Relaxed surfaces of NFSr2 (R-3m)

Miller indices refer to the conventional cell with roughly a = 3.8 Å, c = 18.0 Å. A slab's termination, or an adsorbate's site, needn't be the most stable one. Unless it was free, the lattice is the bulk crystal's, which may come from another functional.

A (10-14) slab (6 F, 6 N and 12 Sr atoms), relaxed in r2SCAN:
24
Lattice="3.7648 0 0 0 7.5525 0 0 0 28.9424" pbc="T T F"
Sr 0 3.901 7.796
F 1.882 1.886 7.936
Sr 0 7.296 7.936
N 1.882 5.518 8
F 0 3.706 10.432
Sr 1.882 1.699 10.549
Sr 1.882 5.743 10.456
N 0 7.501 10.478
Sr 0 0.128 13.051
N 1.882 1.873 13.146
Sr 0 3.611 13.235
F 1.882 5.647 13.17
Sr 1.882 2.02 15.708
N 0 3.757 15.797
F 0 7.536 15.772
Sr 1.882 5.503 15.891
Sr 0 3.931 18.393
F 1.882 1.924 18.51
N 1.882 5.681 18.464
Sr 0 7.439 18.487
N 0 0.113 20.942
F 0 3.744 21.007
Sr 1.882 5.887 21.006
Sr 1.882 1.729 21.146

A (0001) slab (6 F, 6 N and 12 Sr atoms), relaxed in r2SCAN:
24
Lattice="3.7648 0 0 0 6.5209 0 0 0 33.9277" pbc="T T F"
F 0 0.064 8.169
Sr 1.882 5.546 9.396
Sr 0 2.09 9.533
N 0 4.335 10.821
N 1.882 1.101 10.882
Sr 1.882 3.296 12.188
Sr 0 6.495 12.228
F 0 2.171 13.916
F 1.882 5.435 13.89
Sr 1.882 1.091 15.593
Sr 0 4.343 15.598
N 0 0 16.964
N 1.882 3.26 16.964
Sr 0 2.178 18.329
Sr 1.882 5.43 18.335
F 1.882 1.086 20.038
F 0 4.349 20.012
Sr 0 0.026 21.7
Sr 1.882 3.225 21.739
N 1.882 5.42 23.046
N 0 2.186 23.106
Sr 0 4.431 24.395
Sr 1.882 0.975 24.532
F 0 6.457 25.758

A (10-17) slab (14 F, 14 N and 28 Sr atoms), relaxed in r2SCAN:
56
Lattice="3.7648 0 0 0 19.5978 0 0 0 29.7845" pbc="T T F"
F 0 5.399 8.047
Sr 1.882 3.823 8.366
Sr 0 13.37 8.367
N 1.882 11.835 8.903
N 0 2.024 8.99
Sr 1.882 0.49 9.165
Sr 0 10.161 9.228
F 1.882 8.503 9.889
F 0 18.134 9.893
Sr 0 6.338 10.323
Sr 1.882 16.287 10.411
N 0 14.495 10.637
N 1.882 4.676 10.862
Sr 0 2.98 11.236
Sr 1.882 12.812 11.215
F 0 10.871 11.723
F 1.882 0.994 11.861
Sr 0 18.788 12.442
Sr 1.882 8.918 12.461
N 1.882 17.012 12.809
N 0 7.252 12.883
Sr 1.882 5.543 13.209
Sr 0 15.348 13.222
F 1.882 13.432 13.766
F 0 3.616 13.989
Sr 1.882 1.715 14.52
Sr 0 11.497 14.517
N 0 0 14.892
N 1.882 9.799 14.892
Sr 0 8.1 15.268
Sr 1.882 17.883 15.265
F 0 15.981 15.795
F 1.882 6.166 16.018
Sr 0 4.25 16.562
Sr 1.882 14.055 16.575
N 0 12.346 16.902
N 1.882 2.586 16.975
Sr 0 0.81 17.343
Sr 1.882 10.679 17.323
F 1.882 18.604 17.923
F 0 8.727 18.061
Sr 0 16.618 18.549
Sr 1.882 6.786 18.569
N 1.882 14.922 18.922
N 0 5.102 19.147
Sr 1.882 3.311 19.373
Sr 0 13.26 19.462
F 0 1.464 19.891
F 1.882 11.095 19.895
Sr 0 9.437 20.556
Sr 1.882 19.107 20.619
N 0 17.574 20.795
N 1.882 7.763 20.882
Sr 0 6.228 21.417
Sr 1.882 15.775 21.419
F 0 14.198 21.737

A (10-14) slab (8 F, 8 N and 16 Sr atoms), relaxed in r2SCAN with the first 8 atoms held:
32
Lattice="3.7648 0 0 0 7.5525 0 0 0 34.2746" pbc="T T F"
Sr 1.882 2.016 15.698
N 0 3.753 15.804
F 0 7.53 15.804
Sr 1.882 5.491 15.91
Sr 0 3.892 18.365
F 1.882 1.854 18.47
N 1.882 5.63 18.47
Sr 0 7.368 18.576
Sr 0 3.896 7.793
F 1.882 1.878 7.929
Sr 0 7.29 7.934
N 1.882 5.514 7.996
F 0 3.696 10.425
Sr 1.882 1.692 10.547
Sr 1.882 5.737 10.454
N 0 7.492 10.481
Sr 0 0.121 13.052
N 1.882 1.871 13.14
Sr 0 3.61 13.233
F 1.882 5.639 13.17
Sr 1.882 5.774 21.042
F 0 3.745 21.104
N 0 7.513 21.134
Sr 1.882 1.71 21.222
Sr 0 0.139 23.728
N 1.882 1.891 23.794
Sr 0 3.647 23.821
F 1.882 5.687 23.85
Sr 1.882 2.094 26.341
N 0 3.87 26.279
F 0 7.505 26.345
Sr 1.882 5.488 26.482
